Relaxed structures from a DFT study of Zn on Sn's site in SnO2 (P42/mnm)

They can include metastable forms and reference structures, such as a clean host or a free molecule. Learned potentials proposed many of the starting structures, and made any amorphous part.

A periodic cell (O80Sn39Zn, charge -1, net moment 1 μB), relaxed in HSE06:
120
Lattice="9.5091 -4.7546 -6.3757 -4.7546 -9.5091 6.3757 -9.5091 4.7546 -6.3757" pbc="T T T"
O 0.909 -0.918 -11.175
O 1.45 -3.302 -9.564
O -1.457 -1.463 -9.556
Sn -0.002 -0.001 -9.571
O -3.3 1.461 -9.569
O -3.807 -5.659 -7.97
O -0.926 -3.837 -7.969
O 3.823 -3.836 -7.991
Sn -2.391 -2.387 -7.97
Sn 2.379 -2.37 -7.974
O -3.828 -0.909 -7.96
O 0.916 -0.921 -7.97
O -5.666 0.935 -7.962
O -3.289 -8.05 -6.37
O -1.439 -6.218 -6.375
O 3.312 -6.188 -6.391
Sn -4.765 -4.77 -6.368
Sn 0.001 -4.755 -6.376
Sn 4.799 -4.704 -6.376
O -3.303 -3.3 -6.371
O 1.445 -3.294 -6.382
O -1.462 -1.462 -6.375
O -6.208 -1.439 -6.366
Sn -4.74 0.023 -6.368
Sn -0.009 -0.003 -6.372
O -8.044 1.443 -6.37
O -3.275 1.482 -6.362
O 6.205 -3.299 -6.346
O -5.674 -8.595 -4.77
O -0.911 -8.594 -4.77
O 3.854 -8.565 -4.8
Sn -7.135 -7.131 -4.83
Sn -2.37 -7.133 -4.779
Sn 2.407 -7.108 -4.785
Sn 7.128 -7.13 -4.778
O 0.933 -5.669 -4.785
O 5.661 -5.695 -4.772
O -3.787 -5.648 -4.766
O -5.653 -3.795 -4.767
O -0.919 -3.838 -4.78
O 3.806 -3.843 -4.773
Sn -7.152 -2.401 -4.794
Sn -2.38 -2.389 -4.78
Sn 2.367 -2.378 -4.781
O -8.593 -0.928 -4.783
O -3.835 -0.916 -4.767
O 0.911 -0.915 -4.773
O -5.677 0.929 -4.766
Sn -7.146 2.392 -4.781
O -1.469 -10.957 -3.195
Sn 0.023 -9.507 -3.164
Sn 4.74 -9.53 -3.19
O -3.302 -8.051 -3.189
O 6.208 -8.063 -3.19
O 1.471 -8.032 -3.2
O -6.211 -6.209 -3.194
O -1.441 -6.216 -3.186
O 3.307 -6.192 -3.179
Sn -9.522 -4.753 -3.196
Sn -4.757 -4.76 -3.192
Sn 0.006 -4.761 -3.186
Sn 4.761 -4.741 -3.189
O -8.066 -3.304 -3.182
O -3.3 -3.293 -3.181
O 1.454 -3.303 -3.185
O -10.953 -1.462 -3.189
O -6.261 -1.479 -3.19
O -1.453 -1.461 -3.201
Sn -4.837 -0.074 -3.185
Sn -9.512 -0.002 -3.188
O -3.329 1.429 -3.233
O 0.896 -10.434 -1.616
O -5.679 -8.591 -1.594
O -0.937 -8.573 -1.588
O 3.858 -8.564 -1.595
Sn -7.135 -7.13 -1.617
Sn -2.378 -7.135 -1.594
Sn 2.395 -7.132 -1.594
O -8.592 -5.671 -1.593
O -3.816 -5.666 -1.602
O 0.93 -5.676 -1.591
O -10.433 -3.833 -1.59
O -5.668 -3.82 -1.599
O -0.915 -3.83 -1.596
Sn -11.891 -2.374 -1.593
Sn -7.145 -2.392 -1.578
Sn -2.365 -2.362 -1.6
Sn 2.375 -2.376 -1.591
O -8.588 -0.925 -1.593
O -3.842 -0.922 -1.617
O 0.936 -0.936 -1.586
Zn 2.482 -11.782 -1.522
O -6.182 -6.18 -0.051
Sn 4.719 -14.229 -0.024
O -1.474 -10.97 0.003
Sn 0.025 -9.549 -0.028
O 1.458 -8.053 -0.012
O -3.318 -8.046 0.002
O -10.957 -6.218 0.005
O -1.457 -6.202 -0.005
Sn -9.513 -4.758 0.007
Sn 0.001 -4.755 -0.001
Sn -4.726 -4.733 -0.01
O -8.05 -3.304 0.016
O -3.284 -3.289 -0.011
O -1.46 -1.461 0.004
O 3.34 -10.925 0.075
O 0.913 -10.421 1.604
O -5.705 -8.596 1.6
O -0.917 -8.59 1.569
Sn -2.366 -7.135 1.587
Sn -7.045 -7.044 1.568
O -8.595 -5.701 1.601
O -3.81 -5.666 1.578
O -0.92 -3.832 1.593
O -6.192 -6.193 3.145
O -1.462 -10.966 3.187
Sn -4.758 -9.491 3.212
O -3.281 -8.053 3.179
O -5.676 -8.608 4.761

A periodic cell (O80Sn39Zn, charge -2), relaxed in HSE06:
120
Lattice="9.5091 -4.7546 -6.3757 -4.7546 -9.5091 6.3757 -9.5091 4.7546 -6.3757" pbc="T T T"
O 0.912 -0.925 -11.173
O 1.44 -3.289 -9.564
O -1.463 -1.476 -9.558
Sn -0.006 -0.012 -9.57
O -3.297 1.461 -9.564
O -3.806 -5.663 -7.97
O -0.93 -3.842 -7.97
O 3.805 -3.845 -7.97
Sn -2.404 -2.4 -7.97
Sn 2.387 -2.376 -7.97
O -3.836 -0.922 -7.97
O 0.918 -0.927 -7.97
O -5.675 0.932 -7.97
O -3.281 -8.06 -6.368
O -1.44 -6.218 -6.376
O 3.309 -6.183 -6.375
Sn -4.789 -4.794 -6.374
Sn 0 -4.754 -6.376
Sn 4.789 -4.714 -6.374
O -3.31 -3.325 -6.375
O 1.44 -3.289 -6.376
O -1.463 -1.476 -6.382
O -6.212 -1.438 -6.384
Sn -4.749 0.013 -6.374
Sn -0.006 -0.012 -6.37
O -8.054 1.451 -6.378
O -3.297 1.461 -6.376
O 6.19 -3.313 -6.331
O -5.673 -8.603 -4.768
O -0.913 -8.583 -4.766
O 3.854 -8.558 -4.797
Sn -7.132 -7.131 -4.836
Sn -2.372 -7.137 -4.778
Sn 2.397 -7.116 -4.785
Sn 7.112 -7.147 -4.779
O -3.803 -5.665 -4.769
O 0.926 -5.669 -4.782
O 5.655 -5.704 -4.767
O -5.655 -3.804 -4.767
O -0.926 -3.839 -4.783
O 3.802 -3.842 -4.769
Sn -7.112 -2.361 -4.779
Sn -2.398 -2.392 -4.785
Sn 2.371 -2.371 -4.778
O -8.584 -0.914 -4.782
O -3.854 -0.949 -4.797
O 0.912 -0.925 -4.766
O -5.707 0.912 -4.796
Sn -7.138 2.384 -4.786
O -1.474 -10.957 -3.196
Sn 0.03 -9.528 -3.167
Sn 4.72 -9.549 -3.19
O -3.305 -8.057 -3.189
O 6.199 -8.079 -3.189
O 1.462 -8.03 -3.2
O -6.213 -6.215 -3.188
O -1.455 -6.205 -3.186
O 3.297 -6.193 -3.18
Sn -4.76 -4.767 -3.19
Sn 0 -4.754 -3.186
Sn -9.503 -4.741 -3.194
Sn 4.76 -4.741 -3.19
O -8.047 -3.277 -3.182
O -3.298 -3.315 -3.18
O 1.455 -3.303 -3.186
O -10.95 -1.464 -3.188
O -1.462 -1.478 -3.2
O -6.2 -1.429 -3.189
Sn -9.509 0.001 -3.188
Sn -4.72 0.041 -3.19
O -3.319 1.442 -3.233
Zn 2.377 -11.886 -1.594
O 0.9 -10.4 -1.594
O -5.678 -8.6 -1.594
O -0.936 -8.565 -1.594
O 3.855 -8.563 -1.594
Sn -7.132 -7.131 -1.594
Sn -2.379 -7.139 -1.594
Sn 2.384 -7.14 -1.594
O -8.586 -5.663 -1.594
O -3.835 -5.685 -1.594
O 0.923 -5.676 -1.594
O -10.428 -3.826 -1.594
O -5.673 -3.831 -1.594
O -0.923 -3.832 -1.594
Sn -11.897 -2.377 -1.594
Sn -7.106 -2.353 -1.594
Sn -2.385 -2.368 -1.594
Sn 2.379 -2.369 -1.594
O -8.58 -0.911 -1.594
O -3.855 -0.945 -1.594
O 0.935 -0.943 -1.594
Sn 4.724 -14.243 -0.022
O -1.474 -10.957 0.007
O 3.318 -10.95 0.045
Sn 0.03 -9.528 -0.022
O -3.305 -8.057 0
O 1.461 -8.03 0.012
O -10.959 -6.205 0
O -6.212 -6.215 0
O -1.455 -6.205 -0.003
Sn -4.76 -4.767 0.002
Sn 0 -4.754 -0.002
Sn -9.503 -4.741 0.005
O -8.047 -3.277 -0.006
O -3.298 -3.315 -0.008
O -1.462 -1.478 0.011
O 0.918 -10.414 1.607
O -5.673 -8.603 1.58
O -0.912 -8.583 1.578
Sn -7.132 -7.131 1.647
Sn -2.372 -7.137 1.59
O -8.591 -5.659 1.58
O -3.802 -5.665 1.58
O -0.926 -3.839 1.594
O -6.191 -6.195 3.142
O -1.45 -10.96 3.187
Sn -4.785 -9.489 3.209
O -3.281 -8.06 3.18
O -5.655 -8.616 4.781

A periodic cell (O80Sn39Zn, charge -1, net moment 1 μB), relaxed in DD-r2SCAN (24.3% exact exchange):
120
Lattice="9.4416 -4.7208 -6.343 -4.7208 -9.4416 6.343 -9.4416 4.7208 -6.343" pbc="T T T"
O 0.904 -0.913 -11.119
O 1.438 -3.28 -9.515
O -1.444 -1.451 -9.507
Sn -0.002 -0.002 -9.522
O -3.279 1.448 -9.521
O 3.793 -3.808 -7.952
O -3.777 -5.621 -7.93
O -0.921 -3.809 -7.929
Sn -2.374 -2.37 -7.929
Sn 2.362 -2.354 -7.933
O -3.799 -0.905 -7.92
O 0.911 -0.917 -7.93
O -5.629 0.93 -7.921
O 3.289 -6.143 -6.359
O -3.268 -7.995 -6.338
O -1.427 -6.174 -6.342
Sn -4.729 -4.735 -6.337
Sn 0.001 -4.722 -6.344
Sn 4.762 -4.674 -6.344
O -3.281 -3.278 -6.339
O 1.432 -3.273 -6.35
O 6.158 -3.279 -6.312
O -1.45 -1.45 -6.342
O -6.163 -1.427 -6.333
Sn -4.707 0.023 -6.335
Sn -0.009 -0.004 -6.339
O -7.989 1.431 -6.338
O -3.254 1.469 -6.329
O 3.826 -8.503 -4.776
Sn -7.085 -7.081 -4.805
Sn -2.352 -7.085 -4.755
Sn 2.39 -7.059 -4.76
Sn 7.078 -7.079 -4.754
O 0.929 -5.632 -4.761
O -0.915 -3.81 -4.756
Sn -7.102 -2.385 -4.77
Sn -2.364 -2.372 -4.756
Sn 2.349 -2.361 -4.756
O -8.53 -0.925 -4.759
Sn -7.096 2.375 -4.757
O -5.636 -8.532 -4.744
O -0.906 -8.533 -4.746
O 5.621 -5.658 -4.748
O -3.757 -5.611 -4.742
O -5.614 -3.767 -4.743
O 3.776 -3.815 -4.75
O -3.806 -0.911 -4.742
O 0.906 -0.91 -4.748
O -5.639 0.924 -4.741
O -1.456 -10.878 -3.179
Sn 4.708 -9.461 -3.173
O -3.279 -7.997 -3.172
O 1.459 -7.979 -3.184
O 6.163 -8.008 -3.174
O -6.165 -6.164 -3.178
O -1.428 -6.172 -3.17
O 3.285 -6.148 -3.163
Sn -9.456 -4.721 -3.18
Sn -4.722 -4.727 -3.177
Sn 0.005 -4.728 -3.17
Sn 4.727 -4.708 -3.173
O -8.011 -3.284 -3.166
O -3.278 -3.273 -3.164
O 1.441 -3.282 -3.169
O -10.873 -1.452 -3.173
O -6.217 -1.469 -3.174
O -1.441 -1.448 -3.185
Sn -4.804 -0.075 -3.168
Sn -9.445 -0.003 -3.172
O -3.305 1.416 -3.214
Sn 0.025 -9.443 -3.148
O 0.895 -10.368 -1.609
O -5.641 -8.53 -1.586
O -0.93 -8.515 -1.58
O 3.83 -8.501 -1.587
Sn -7.085 -7.081 -1.609
Sn -2.36 -7.087 -1.586
Sn 2.377 -7.082 -1.586
O -8.53 -5.634 -1.584
O -3.786 -5.628 -1.594
O 0.925 -5.638 -1.583
O -10.361 -3.805 -1.581
O -5.629 -3.792 -1.591
O -0.91 -3.802 -1.588
Sn -11.807 -2.358 -1.585
Sn -7.095 -2.378 -1.571
Sn 2.356 -2.359 -1.583
Sn -2.348 -2.346 -1.592
O -8.526 -0.921 -1.585
O -3.814 -0.92 -1.61
O 0.929 -0.929 -1.577
Zn 2.465 -11.698 -1.514
O -6.136 -6.136 -0.051
Sn 4.683 -14.125 -0.024
O -1.461 -10.891 0.004
Sn 0.028 -9.486 -0.028
O -3.296 -7.992 0.001
O 1.447 -8.001 -0.013
O -10.878 -6.173 0.004
O -1.444 -6.158 -0.005
Sn -9.445 -4.726 0.007
Sn -4.692 -4.701 -0.01
Sn 0.001 -4.722 -0.002
O -7.995 -3.284 0.016
O -3.262 -3.268 -0.011
O -1.448 -1.448 0.004
O 3.318 -10.846 0.076
O 0.908 -10.351 1.597
O -5.667 -8.535 1.591
O -0.911 -8.53 1.56
Sn -2.348 -7.087 1.578
Sn -6.994 -6.994 1.559
O -8.533 -5.665 1.592
O -3.78 -5.628 1.57
O -0.916 -3.804 1.585
O -6.146 -6.146 3.128
O -1.451 -10.887 3.171
Sn -4.727 -9.422 3.195
O -3.259 -7.999 3.162
O -5.641 -8.543 4.736

A periodic cell (O80Sn39Zn, charge -2), relaxed in DD-r2SCAN (24.3% exact exchange):
120
Lattice="9.4416 -4.7208 -6.343 -4.7208 -9.4416 6.343 -9.4416 4.7208 -6.343" pbc="T T T"
O 0.907 -0.919 -11.116
O 1.428 -3.267 -9.514
O -1.45 -1.464 -9.509
Sn -0.006 -0.012 -9.52
O -3.276 1.449 -9.515
O -3.774 -5.623 -7.929
O -0.925 -3.813 -7.929
O 3.774 -3.818 -7.929
Sn -2.386 -2.383 -7.929
Sn 2.37 -2.359 -7.929
O -3.807 -0.918 -7.928
O 0.914 -0.923 -7.928
O -5.637 0.927 -7.929
O -6.167 -1.426 -6.351
O -3.259 -8.005 -6.335
O -1.427 -6.174 -6.343
O 3.287 -6.138 -6.342
Sn -4.752 -4.758 -6.342
Sn 0 -4.72 -6.343
Sn 4.752 -4.683 -6.342
O -3.287 -3.303 -6.341
O 1.428 -3.267 -6.343
O 6.144 -3.292 -6.297
O -1.45 -1.464 -6.349
Sn -4.716 0.013 -6.341
Sn -0.006 -0.012 -6.337
O -8 1.44 -6.346
O -3.275 1.449 -6.342
O 3.826 -8.496 -4.772
Sn -7.081 -7.081 -4.811
Sn -2.353 -7.088 -4.753
Sn 2.38 -7.066 -4.76
Sn 7.062 -7.096 -4.754
O 0.921 -5.631 -4.757
O -0.921 -3.81 -4.757
Sn -2.38 -2.375 -4.76
Sn 2.354 -2.353 -4.753
Sn -7.062 -2.345 -4.754
O -8.52 -0.91 -4.757
O -3.826 -0.945 -4.772
O -5.67 0.907 -4.77
Sn -7.088 2.368 -4.761
O -5.635 -8.539 -4.742
O -0.906 -8.522 -4.741
O 5.616 -5.666 -4.742
O -3.772 -5.627 -4.744
O -5.615 -3.775 -4.742
O 3.772 -3.814 -4.744
O 0.907 -0.919 -4.74
O -1.461 -10.878 -3.179
Sn 4.69 -9.479 -3.172
O -3.282 -8.003 -3.171
O 1.45 -7.977 -3.183
O 6.155 -8.023 -3.173
O -6.166 -6.169 -3.172
O -1.442 -6.16 -3.168
O 3.275 -6.147 -3.163
Sn -9.436 -4.708 -3.177
Sn -4.725 -4.733 -3.173
Sn 0 -4.72 -3.17
Sn 4.725 -4.708 -3.173
O -7.991 -3.256 -3.165
O -3.275 -3.294 -3.163
O 1.442 -3.281 -3.168
O -10.869 -1.453 -3.171
O -1.45 -1.464 -3.183
O -6.155 -1.418 -3.173
Sn -9.441 0 -3.171
Sn -4.689 0.038 -3.172
O -3.297 1.429 -3.217
Sn 0.033 -9.465 -3.15
Zn 2.361 -11.802 -1.586
O 0.9 -10.334 -1.585
O -5.639 -8.537 -1.586
O -0.927 -8.506 -1.586
O 3.828 -8.499 -1.586
Sn -7.081 -7.081 -1.585
Sn -2.36 -7.09 -1.585
Sn 2.367 -7.09 -1.586
O -8.523 -5.625 -1.585
O -3.804 -5.648 -1.585
O 0.918 -5.638 -1.585
O -10.355 -3.798 -1.586
O -5.634 -3.802 -1.586
O -0.918 -3.803 -1.586
Sn -11.811 -2.362 -1.586
Sn -2.366 -2.351 -1.586
Sn 2.361 -2.351 -1.585
Sn -7.055 -2.338 -1.586
O -8.516 -0.907 -1.585
O -3.827 -0.942 -1.585
O 0.927 -0.935 -1.585
Sn 4.688 -14.139 -0.021
O -1.461 -10.878 0.008
O 3.298 -10.87 0.046
Sn 0.033 -9.465 -0.021
O -3.282 -8.003 0
O 1.45 -7.977 0.012
O -10.88 -6.159 0
O -6.166 -6.169 0.001
O -1.442 -6.16 -0.003
Sn -9.435 -4.708 0.006
Sn -4.725 -4.733 0.002
Sn 0 -4.72 -0.001
O -7.991 -3.256 -0.006
O -3.275 -3.294 -0.008
O -1.45 -1.464 0.012
O 0.914 -10.343 1.601
O -5.635 -8.539 1.571
O -0.906 -8.522 1.57
Sn -7.081 -7.081 1.64
Sn -2.353 -7.088 1.582
O -8.527 -5.623 1.571
O -3.772 -5.627 1.573
O -0.921 -3.81 1.586
O -6.144 -6.149 3.126
O -1.438 -10.88 3.172
Sn -4.754 -9.418 3.193
O -3.259 -8.005 3.164
O -5.62 -8.549 4.757

A periodic cell (O80Sn39Zn, charge -2), relaxed in r2SCAN:
120
Lattice="9.5192 -4.7596 -6.4013 -4.7596 -9.5192 6.4013 -9.5192 4.7596 -6.4013" pbc="T T T"
O 0.913 -0.925 -11.22
O 1.44 -3.293 -9.602
O -1.463 -1.477 -9.596
Sn -0.006 -0.013 -9.608
O -3.301 1.462 -9.604
O -3.806 -5.669 -8.001
O 3.807 -3.85 -8.001
O -0.932 -3.846 -8.002
Sn -2.407 -2.404 -8.001
Sn 2.39 -2.379 -8.001
O -3.839 -0.924 -8.001
O 0.92 -0.93 -8.001
O -5.682 0.935 -8.002
O -3.285 -8.07 -6.393
O -1.44 -6.226 -6.401
O 3.315 -6.188 -6.4
Sn -4.794 -4.8 -6.4
Sn 0 -4.759 -6.401
Sn 4.794 -4.718 -6.4
O -3.314 -3.33 -6.399
O 1.44 -3.293 -6.401
O 6.2 -3.313 -6.366
O -1.463 -1.477 -6.407
O -6.217 -1.438 -6.409
Sn -4.755 0.014 -6.399
Sn -0.006 -0.013 -6.395
O -8.064 1.452 -6.404
O -3.301 1.462 -6.399
Sn -7.139 -7.139 -4.857
O -5.681 -8.61 -4.787
O -0.912 -8.593 -4.783
O 3.858 -8.568 -4.816
Sn 7.119 -7.155 -4.798
Sn -2.373 -7.147 -4.796
Sn 2.4 -7.123 -4.804
O -3.805 -5.674 -4.788
O 0.928 -5.676 -4.801
O 5.662 -5.71 -4.786
O -5.662 -3.808 -4.786
O -0.928 -3.842 -4.801
O 3.805 -3.845 -4.788
Sn -7.119 -2.364 -4.798
Sn -2.4 -2.395 -4.804
Sn 2.373 -2.372 -4.796
O -3.857 -0.951 -4.815
O -8.591 -0.917 -4.8
O 0.913 -0.925 -4.783
O -5.714 0.915 -4.813
Sn -7.146 2.388 -4.805
O -1.474 -10.968 -3.208
Sn 4.725 -9.56 -3.202
Sn 0.034 -9.543 -3.178
O -3.309 -8.068 -3.201
O 6.205 -8.09 -3.202
O 1.463 -8.041 -3.212
O -6.218 -6.221 -3.202
O -1.455 -6.211 -3.198
O 3.302 -6.198 -3.192
Sn -4.764 -4.773 -3.202
Sn 0 -4.759 -3.199
Sn -9.512 -4.746 -3.206
Sn 4.764 -4.746 -3.202
O -8.056 -3.281 -3.194
O -3.301 -3.321 -3.192
O 1.456 -3.307 -3.198
O -10.959 -1.466 -3.201
O -1.463 -1.477 -3.212
O -6.204 -1.429 -3.202
Sn -9.519 0 -3.201
Sn -4.725 0.041 -3.202
O -3.319 1.446 -3.236
Zn 2.38 -11.899 -1.6
O 0.912 -10.422 -1.6
O -5.685 -8.608 -1.6
O -0.933 -8.577 -1.6
O 3.86 -8.57 -1.6
Sn -7.139 -7.139 -1.6
Sn -2.38 -7.148 -1.6
Sn 2.387 -7.148 -1.6
O -8.593 -5.67 -1.6
O -3.837 -5.694 -1.6
O 0.925 -5.683 -1.6
O -10.439 -3.829 -1.6
O -5.68 -3.835 -1.6
O -0.925 -3.835 -1.6
Sn -11.908 -2.38 -1.6
Sn -7.112 -2.355 -1.6
Sn -2.387 -2.37 -1.6
Sn 2.381 -2.37 -1.6
O -8.587 -0.913 -1.6
O -3.86 -0.949 -1.6
O 0.934 -0.942 -1.6
Sn 4.726 -14.255 -0.023
O -1.474 -10.968 0.008
O 3.319 -10.965 0.035
Sn 0.034 -9.542 -0.022
O -3.309 -8.068 0.001
O 1.463 -8.041 0.012
O -10.969 -6.21 0
O -6.218 -6.221 0.002
O -1.455 -6.211 -0.003
Sn -4.764 -4.773 0.002
Sn 0 -4.759 -0.002
Sn -9.512 -4.746 0.006
O -8.056 -3.281 -0.006
O -3.301 -3.321 -0.008
O -1.463 -1.477 0.012
O 0.922 -10.428 1.615
O -5.681 -8.61 1.586
O -0.912 -8.593 1.583
Sn -2.373 -7.147 1.596
O -8.597 -5.668 1.587
O -3.805 -5.674 1.588
O -0.928 -3.842 1.601
Sn -7.139 -7.139 1.656
O -1.45 -10.97 3.201
Sn -4.793 -9.495 3.224
O -3.285 -8.07 3.193
O -6.2 -6.205 3.165
O -5.671 -8.615 4.801

A periodic cell (O80Sn39Zn, charge -1, net moment 1 μB), relaxed in HSEsol:
120
Lattice="9.4363 -4.7181 -6.3447 -4.7181 -9.4363 6.3447 -9.4363 4.7181 -6.3447" pbc="T T T"
O 0.901 -0.911 -11.123
O 1.438 -3.277 -9.518
O -1.445 -1.452 -9.51
Sn -0.002 -0.003 -9.524
O -3.276 1.448 -9.524
O 3.792 -3.806 -7.952
O -3.775 -5.615 -7.932
O -0.921 -3.808 -7.931
Sn -2.374 -2.37 -7.931
Sn 2.361 -2.352 -7.935
O -3.798 -0.904 -7.922
O 0.909 -0.916 -7.932
O -5.624 0.929 -7.924
O 3.288 -6.139 -6.36
O 1.432 -3.269 -6.351
O -3.266 -7.99 -6.34
O -1.427 -6.172 -6.344
Sn -4.728 -4.734 -6.339
Sn 0.001 -4.72 -6.346
Sn 4.761 -4.669 -6.345
O -3.28 -3.276 -6.34
O 6.158 -3.274 -6.32
O -1.45 -1.452 -6.345
O -6.16 -1.426 -6.335
Sn -4.704 0.023 -6.337
Sn -0.01 -0.005 -6.341
O -7.983 1.43 -6.34
O -3.252 1.469 -6.331
O 3.824 -8.5 -4.776
Sn -7.08 -7.077 -4.807
Sn -2.352 -7.081 -4.756
Sn 2.389 -7.054 -4.762
Sn 7.073 -7.076 -4.755
O 0.927 -5.627 -4.762
O -0.914 -3.809 -4.757
O 3.775 -3.813 -4.751
Sn -7.097 -2.383 -4.771
Sn -2.363 -2.371 -4.757
Sn 2.348 -2.359 -4.758
O -8.526 -0.923 -4.76
Sn -7.092 2.375 -4.759
O -5.632 -8.528 -4.746
O -0.905 -8.528 -4.747
O 5.617 -5.654 -4.749
O -3.757 -5.607 -4.744
O -5.609 -3.766 -4.744
O -3.802 -0.907 -4.744
O 0.904 -0.909 -4.749
O -5.633 0.925 -4.743
O -1.459 -10.87 -3.18
Sn 4.703 -9.458 -3.174
O -3.277 -7.992 -3.173
O 1.459 -7.973 -3.185
O 6.159 -8.003 -3.176
O -6.162 -6.162 -3.18
O -1.429 -6.17 -3.171
O 3.282 -6.144 -3.164
Sn -9.449 -4.717 -3.181
Sn -4.72 -4.725 -3.177
Sn 0.006 -4.726 -3.171
Sn 4.724 -4.705 -3.174
O -8.004 -3.28 -3.167
O -3.276 -3.27 -3.165
O 1.441 -3.279 -3.169
O -10.867 -1.453 -3.175
O -6.211 -1.466 -3.175
O -1.44 -1.451 -3.185
Sn -4.795 -0.068 -3.169
Sn -9.439 -0.003 -3.173
O -3.298 1.418 -3.208
Sn 0.025 -9.437 -3.149
O 0.894 -10.366 -1.611
O -5.637 -8.526 -1.586
O -0.927 -8.511 -1.58
O 3.831 -8.496 -1.587
Sn -7.081 -7.077 -1.608
Sn -2.359 -7.083 -1.586
Sn 2.377 -7.078 -1.587
O -8.526 -5.629 -1.585
O -3.786 -5.625 -1.594
O 0.924 -5.634 -1.584
O -10.354 -3.803 -1.582
O -5.625 -3.792 -1.591
O -0.909 -3.801 -1.589
Sn -11.8 -2.357 -1.586
Sn -7.089 -2.374 -1.572
Sn 2.356 -2.358 -1.583
Sn -2.348 -2.345 -1.592
O -8.521 -0.919 -1.585
O -3.812 -0.918 -1.609
O 0.927 -0.928 -1.577
Zn 2.459 -11.697 -1.517
Sn 4.679 -14.118 -0.025
O -1.462 -10.885 0.003
Sn 0.029 -9.481 -0.029
O -3.294 -7.987 0.001
O 1.448 -7.996 -0.013
O -10.873 -6.169 0.004
O -1.445 -6.155 -0.005
O -6.135 -6.135 -0.048
Sn -9.44 -4.722 0.006
Sn -4.69 -4.7 -0.009
Sn 0.001 -4.719 -0.002
O -7.988 -3.28 0.016
O -3.259 -3.267 -0.011
O -1.448 -1.45 0.004
O 3.312 -10.844 0.069
O 0.908 -10.344 1.597
O -5.664 -8.533 1.592
O -0.908 -8.526 1.559
Sn -2.347 -7.083 1.579
Sn -6.994 -6.993 1.564
O -8.53 -5.66 1.592
O -3.78 -5.626 1.571
O -0.914 -3.803 1.585
O -6.146 -6.147 3.135
O -1.451 -10.881 3.172
Sn -4.724 -9.418 3.196
O -3.256 -7.994 3.163
O -5.64 -8.538 4.737

A periodic cell (O80Sn39Zn, charge -2), relaxed in HSEsol:
120
Lattice="9.4363 -4.7181 -6.3447 -4.7181 -9.4363 6.3447 -9.4363 4.7181 -6.3447" pbc="T T T"
O 0.905 -0.917 -11.12
O 1.427 -3.263 -9.517
O -1.45 -1.465 -9.511
Sn -0.006 -0.013 -9.523
O -3.272 1.45 -9.518
O -3.771 -5.617 -7.931
O -0.924 -3.812 -7.931
O 3.772 -3.818 -7.931
Sn -2.386 -2.382 -7.931
Sn 2.369 -2.358 -7.931
O -3.806 -0.916 -7.931
O 0.912 -0.921 -7.931
O -5.632 0.927 -7.931
O -1.45 -1.465 -6.35
O -6.164 -1.425 -6.353
O -3.256 -8 -6.337
O -1.427 -6.172 -6.344
O 3.285 -6.135 -6.343
Sn -4.751 -4.757 -6.344
Sn 0 -4.718 -6.344
Sn 4.751 -4.679 -6.344
O -3.285 -3.301 -6.343
O 1.427 -3.263 -6.344
O 6.144 -3.286 -6.305
Sn -4.713 0.014 -6.342
Sn -0.006 -0.013 -6.339
O -7.993 1.44 -6.347
O -3.272 1.45 -6.343
O 3.825 -8.492 -4.773
Sn -7.077 -7.077 -4.813
Sn -2.352 -7.084 -4.754
Sn 2.379 -7.061 -4.761
Sn 7.057 -7.093 -4.755
O 0.92 -5.627 -4.759
O -0.92 -3.809 -4.759
Sn -2.379 -2.374 -4.761
Sn 2.352 -2.351 -4.754
Sn -7.057 -2.343 -4.755
O -8.516 -0.909 -4.758
O -3.825 -0.943 -4.773
O -5.665 0.906 -4.771
Sn -7.084 2.367 -4.763
O -5.631 -8.535 -4.744
O -0.904 -8.518 -4.741
O 5.611 -5.662 -4.744
O -3.771 -5.623 -4.746
O -5.611 -3.774 -4.744
O 3.771 -3.812 -4.746
O 0.905 -0.917 -4.741
O -1.461 -10.872 -3.18
Sn 0.034 -9.459 -3.15
Sn 4.685 -9.475 -3.173
O -3.28 -7.997 -3.172
O 1.45 -7.971 -3.184
O 6.152 -8.019 -3.174
O -6.164 -6.167 -3.174
O -1.443 -6.157 -3.169
O 3.272 -6.144 -3.164
Sn -9.43 -4.705 -3.178
Sn -4.722 -4.731 -3.174
Sn 0 -4.718 -3.17
Sn 4.723 -4.704 -3.174
O -7.985 -3.253 -3.166
O -3.272 -3.292 -3.164
O 1.443 -3.278 -3.169
O -10.863 -1.454 -3.172
O -1.45 -1.465 -3.184
O -6.151 -1.417 -3.174
Sn -9.436 0 -3.172
Sn -4.685 0.04 -3.173
O -3.292 1.432 -3.212
Zn 2.359 -11.795 -1.586
O 0.901 -10.329 -1.586
O -5.635 -8.533 -1.586
O -0.925 -8.502 -1.586
O 3.828 -8.493 -1.586
Sn -7.077 -7.077 -1.586
Sn -2.36 -7.086 -1.586
Sn 2.366 -7.086 -1.586
O -8.519 -5.62 -1.586
O -3.804 -5.644 -1.586
O 0.917 -5.634 -1.586
O -10.348 -3.796 -1.586
O -5.63 -3.802 -1.586
O -0.916 -3.802 -1.586
Sn -11.805 -2.36 -1.586
Sn -7.05 -2.335 -1.586
Sn -2.365 -2.35 -1.586
Sn 2.36 -2.349 -1.586
O -8.512 -0.905 -1.586
O -3.828 -0.942 -1.586
O 0.925 -0.933 -1.586
Sn 4.685 -14.131 -0.022
O -1.462 -10.872 0.008
O 3.292 -10.867 0.04
Sn 0.034 -9.459 -0.022
O -3.28 -7.997 0
O 1.45 -7.971 0.012
O -10.874 -6.156 0
O -6.164 -6.167 0.002
O -1.443 -6.157 -0.003
Sn -9.43 -4.705 0.006
Sn -4.722 -4.731 0.002
Sn 0 -4.718 -0.001
O -7.985 -3.253 -0.006
O -3.272 -3.292 -0.008
O -1.45 -1.465 0.012
O 0.914 -10.336 1.601
O -5.631 -8.535 1.572
O -0.904 -8.518 1.569
Sn -7.077 -7.077 1.641
Sn -2.352 -7.084 1.582
O -8.523 -5.618 1.572
O -3.771 -5.623 1.574
O -0.92 -3.809 1.587
O -6.144 -6.149 3.133
O -1.438 -10.874 3.172
Sn -4.751 -9.413 3.195
O -3.256 -8 3.165
O -5.619 -8.543 4.759
